Relaxed point defects in Li3GaO3 (R-3)

Each is one defect in a periodic cell, named by the atoms that it adds and removes. Nearby atoms may have rearranged, and its site needn't be the most stable one. Unless it was free, the lattice is the bulk crystal's, which may come from another functional.

One interstitial H atom (Ga12HLi36O36, charge +1), loosely relaxed in r2SCAN+rVV10:
85
Lattice="5.3573 -6.1861 -4.8367 2.6787 -7.7326 4.8367 -5.3573 -6.1861 -4.8367" pbc="T T T"
O 0.615 -13.94 -8.393
O 1.043 -10.985 -8.391
Ga -0.041 -12.398 -7.225
O 1.682 -15.694 -6.106
O 1.611 -12.187 -6.103
O -1.018 -11.061 -6.124
O 2.053 -9.274 -6.049
Li 1.139 -14.013 -5.58
Li 3.348 -12.562 -5.568
Li -1.565 -9.377 -5.578
Li 0.81 -10.574 -5.471
Li 0.723 -7.978 -5.443
H 2.633 -9.332 -5.259
Li 4.39 -10.917 -4.253
Li 4.185 -7.786 -4.307
Li 1.747 -6.353 -4.213
Li 1.969 -18.394 -4.087
Li 1.864 -15.788 -4.093
Li -0.708 -13.735 -4.065
Li 1.472 -12.341 -4.066
Li -0.859 -11.109 -4.078
Li -3.406 -9.066 -4.05
Li -1.188 -7.653 -4.114
Li -3.516 -6.444 -4.08
O 0.639 -17.087 -3.563
O 1.029 -14.158 -3.568
O -2.056 -12.414 -3.554
O 3.319 -12.382 -3.597
O -1.663 -9.459 -3.589
O 3.58 -6.07 -3.577
O -1.727 -5.971 -3.601
O 0.978 -4.763 -3.553
O 3.679 -15.268 -3.541
O 0.903 -10.665 -3.522
O 3.596 -9.38 -3.507
O 0.663 -7.699 -3.514
Li 2.462 -8.021 -2.664
Ga 2.625 -10.783 -2.505
Ga -0.016 -9.27 -2.506
Ga 2.65 -4.674 -2.45
Ga -0.014 -15.504 -2.4
Ga 5.374 -15.421 -2.419
Ga 2.659 -13.953 -2.442
Ga -2.695 -10.815 -2.375
Ga 5.309 -9.292 -2.441
Ga -0.038 -6.187 -2.399
Ga -2.671 -4.693 -2.444
Li -0.394 -3.12 -2.198
O 1.638 -15.315 -1.26
O 4.377 -14.158 -1.272
O -0.983 -14.143 -1.286
O 2.004 -12.345 -1.317
O -1.056 -10.626 -1.264
O 4.296 -10.629 -1.296
O 1.708 -9.396 -1.316
O -0.711 -7.681 -1.271
O 4.627 -7.706 -1.258
O 1.638 -6.06 -1.29
O -0.968 -4.808 -1.336
O 1.922 -3.07 -1.281
Li 3.856 -12.4 -0.911
Li 0.696 -11.025 -0.87
Li 0.789 -13.668 -0.789
Li 6.041 -11.035 -0.764
Li 6.192 -13.677 -0.732
Li -1.521 -12.444 -0.744
Li 3.537 -9.058 -0.652
Li -1.869 -8.998 -0.735
Li 1.043 -7.781 -0.656
Li 3.345 -6.36 -0.656
Li 0.718 -1.682 -0.652
Li 0.875 -4.453 -0.633
Li 1.966 -12.258 0.588
Li 1.794 -9.497 0.615
Li -1.121 -10.752 0.705
Li 4.212 -10.777 0.674
Li -0.742 -7.49 0.76
Li 1.441 -6.122 0.84
O 0.727 -10.856 1.312
O 3.608 -9.118 1.278
O 1.005 -7.911 1.263
O 0.925 -4.407 1.269
Ga 2.68 -7.737 2.394
O 1.688 -9.121 3.476
O 2.007 -6.167 3.577

One interstitial H atom (Ga12HLi36O36, charge -1), loosely relaxed in r2SCAN+rVV10:
85
Lattice="5.3573 -6.1861 -4.8367 2.6787 -7.7326 4.8367 -5.3573 -6.1861 -4.8367" pbc="T T T"
O 0.651 -13.954 -8.393
O 0.993 -11.026 -8.399
Ga -0.024 -12.344 -7.194
O 1.713 -15.718 -6.099
O 1.636 -12.192 -6.087
O 2.005 -9.259 -6.115
O -0.953 -11.032 -6.006
Li 1.193 -14.011 -5.569
Li -1.504 -9.335 -5.558
Li 3.826 -9.348 -5.575
Li 0.677 -7.936 -5.553
Li 3.364 -12.573 -5.546
Li 0.838 -10.551 -5.544
Li 1.783 -18.433 -4.193
Li 1.867 -6.231 -4.194
Li 1.813 -15.785 -4.135
Li -0.661 -13.756 -4.103
Li 1.51 -12.296 -4.075
Li -0.798 -11.092 -4.089
Li 4.522 -11.08 -4.087
Li -3.373 -9.086 -4.058
Li 1.993 -8.995 -4.093
Li -1.164 -7.626 -4.079
Li 4.172 -7.598 -4.128
Li -3.523 -6.463 -4.091
O 3.635 -15.268 -3.632
O 1.058 -14.106 -3.562
O -1.968 -12.43 -3.602
O 1.003 -10.567 -3.566
O 3.713 -9.421 -3.626
O 0.668 -7.713 -3.557
O -1.728 -5.952 -3.56
O 3.344 -12.407 -3.548
O -1.619 -9.451 -3.543
O 3.658 -6.034 -3.355
O 0.716 -17 -3.344
O 0.962 -4.784 -3.345
Ga 2.658 -13.968 -2.457
Ga 5.331 -15.513 -2.424
Ga -2.629 -10.827 -2.403
Ga 2.649 -10.774 -2.417
Ga 0.016 -9.243 -2.43
Ga 5.325 -9.235 -2.448
Ga -2.693 -4.658 -2.433
Ga 2.673 -4.634 -2.353
Ga -0.011 -15.505 -2.347
Ga 0.025 -6.163 -2.35
O 4.304 -14.219 -1.369
O 4.276 -10.527 -1.367
O -0.967 -14.155 -1.254
O 2.032 -12.307 -1.262
O -1.013 -10.644 -1.272
O 1.683 -9.473 -1.254
O -0.662 -7.693 -1.257
O 1.628 -15.248 -1.218
O 4.736 -7.706 -1.225
O 1.629 -6.017 -1.156
O -1.019 -4.873 -1.223
O 2.005 -3.049 -1.147
Li 6.091 -13.576 -0.979
Li 3.955 -12.404 -1.035
Li 6.02 -11.153 -1.047
Li 0.829 -13.622 -0.722
Li -1.495 -12.459 -0.719
Li 0.7 -11.004 -0.711
Li -1.85 -9.025 -0.733
Li 3.494 -8.987 -0.706
Li 1.158 -7.804 -0.682
Li 3.392 -6.398 -0.736
Li 0.797 -4.367 -0.718
Li 0.674 -1.748 -0.706
H 5.346 -12.362 -0.165
Li 4.371 -10.887 0.628
Li 2.023 -12.184 0.732
Li -1.229 -10.793 0.749
Li 1.899 -9.596 0.787
Li -0.699 -7.542 0.752
Li 1.542 -6.111 0.769
O 0.632 -10.872 1.263
O 3.684 -9.1 1.276
O 1.046 -7.934 1.282
O 0.97 -4.433 1.311
Ga 2.732 -7.748 2.385
O 2.129 -6.191 3.479
O 1.619 -9.088 3.562
